Relaxed surfaces of Ti2GeSi (P21/m)

Miller indices refer to the conventional cell with roughly a = 5.1 Å, b = 3.7 Å, c = 6.7 Å, beta = 90.0°. A slab's termination, or an adsorbate's site, needn't be the most stable one. Unless it was free, the lattice is the bulk crystal's, which may come from another functional.

A (012) slab (10 Ge, 10 Si and 20 Ti atoms), relaxed in r2SCAN:
40
Lattice="5.04 0 0 -0.0264 9.8942 0 0 0 25.3478" pbc="T T F"
Ge 4.233 2.8 7.223
Si 3.271 7.699 7.267
Ti 3.189 0.317 7.661
Ti 4.432 5.329 7.689
Ge 0.748 0.933 7.774
Si 1.844 5.91 7.937
Ti 1.831 3.324 8.112
Ti 0.637 8.217 8.07
Si 3.163 4.951 9.813
Ge 4.324 0.049 9.883
Ti 3.213 7.518 9.902
Ti 4.398 2.664 9.968
Ti 0.597 5.506 10.392
Ti 1.872 0.642 10.471
Si 1.784 3.189 10.62
Ge 0.827 8.107 10.616
Si 3.239 2.229 12.271
Ge 4.201 7.209 12.321
Ti 3.2 4.783 12.37
Ti 4.384 9.817 12.486
Ti 0.63 2.807 12.862
Ge 0.812 5.415 13.027
Ti 1.814 7.842 12.978
Si 1.801 0.502 13.076
Ge 4.187 4.517 14.731
Si 3.229 9.435 14.728
Ti 3.168 2.088 14.877
Ti 4.416 7.118 14.956
Ti 0.642 0.066 15.38
Ti 1.8 5.106 15.446
Ge 0.715 2.681 15.465
Si 1.85 7.673 15.535
Ti 3.182 9.301 17.236
Ti 4.377 4.408 17.277
Si 3.169 6.714 17.411
Ge 4.292 1.797 17.574
Ti 1.851 2.414 17.686
Ti 0.581 7.295 17.659
Si 1.742 4.926 18.08
Ge 0.781 9.824 18.125

A (100) slab (6 Ge, 6 Si and 12 Ti atoms), relaxed in r2SCAN:
24
Lattice="3.6751 0 0 0 6.6234 0 0 0 28.5495" pbc="T T F"
Ge 2.756 3.508 7.414
Ti 0.919 5.231 7.574
Si 2.756 0.238 8.398
Ti 0.919 2.107 8.573
Ti 2.756 4.549 9.917
Si 0.919 6.341 9.959
Ge 0.919 2.978 10.959
Ti 2.756 1.106 11.085
Ti 0.919 5.51 12.394
Ge 2.756 3.648 12.584
Si 2.756 0.293 13.549
Ti 0.919 2.072 13.582
Ti 2.756 4.571 14.968
Si 0.919 6.351 15.001
Ge 0.919 2.996 15.966
Ti 2.756 1.134 16.156
Ti 0.919 5.537 17.464
Ge 2.756 3.666 17.59
Si 2.756 0.303 18.591
Ti 0.919 2.095 18.633
Ti 2.756 4.536 19.977
Si 0.919 6.405 20.151
Ti 2.756 1.413 20.976
Ge 0.919 3.135 21.136

A (011) slab (8 Ge, 8 Si and 16 Ti atoms), relaxed in r2SCAN:
32
Lattice="5.04 0 0 -0.0264 7.5746 0 0 0 27.0219" pbc="T T F"
Si 1.996 0.159 7.686
Ti 4.49 6.923 7.655
Ge 4.218 4.443 7.865
Ti 1.839 5.28 8.594
Ti 3.18 2.212 8.974
Ge 0.743 2.949 9.069
Si 3.168 7.355 9.702
Ti 0.61 0.507 10.012
Ti 4.378 5.24 10.553
Si 1.766 5.963 11.006
Ge 4.253 2.743 11.248
Ti 1.83 3.508 11.672
Ti 3.197 0.483 12.138
Ge 0.796 1.264 12.529
Si 3.217 5.593 12.864
Ti 0.611 6.332 13.255
Ti 4.376 3.468 13.767
Si 1.77 4.207 14.158
Ge 4.218 0.961 14.493
Ti 1.816 1.742 14.884
Ti 3.157 6.292 15.35
Ge 0.734 7.057 15.774
Si 3.221 3.837 16.016
Ti 0.609 4.56 16.469
Ti 4.403 1.718 17.01
Si 1.819 2.445 17.32
Ti 1.833 0.013 18.048
Ge 4.244 6.851 17.953
Ti 3.148 4.52 18.428
Ge 0.769 5.357 19.157
Si 3.018 2.066 19.336
Ti 0.497 2.877 19.367

A (11-2) slab (10 Ge, 10 Si and 20 Ti atoms), relaxed in r2SCAN:
40
Lattice="6.2376 0 0 1.8856 8.8857 0 0 0 24.6126" pbc="T T F"
Si 2.147 1.989 7.359
Ti 1.087 4.369 7.574
Ge 7.042 6.974 7.636
Ge 3.15 6.041 7.725
Ti 4.123 0.52 8.006
Si 6.095 2.089 8.069
Ti 3.964 3.596 8.107
Ti 2.843 8.658 8.459
Ti 5.051 6.249 9.501
Si 6.117 3.937 9.7
Ti 1.932 2.398 10.009
Ge 7.186 7.963 10.078
Ge 4.756 8.806 10.097
Ti 1.874 5.522 10.159
Ti 5.031 1.647 10.554
Si 3.901 3.968 10.577
Ti 2.873 8.239 11.753
Si 3.982 5.947 11.876
Ge 3.136 1.086 12.33
Ge 0.699 1.905 12.283
Ti 6.009 4.377 12.251
Ti 5.95 7.5 12.362
Si 1.739 5.93 12.736
Ti 2.848 3.638 12.859
Si 1.82 7.909 14.035
Ti 5.042 1.344 14.058
Ge 0.965 3.071 14.516
Ge 4.772 3.914 14.534
Ti 3.847 6.355 14.453
Ti 1.904 0.593 14.604
Si 5.841 7.94 14.913
Ti 6.908 5.628 15.112
Ti 2.878 3.219 16.153
Si 3.978 0.902 16.543
Ti 1.757 8.281 16.506
Ti 5.95 2.471 16.607
Ge 2.57 5.837 16.887
Ge 4.917 4.904 16.976
Ti 4.634 7.509 17.039
Si 1.688 1.002 17.254
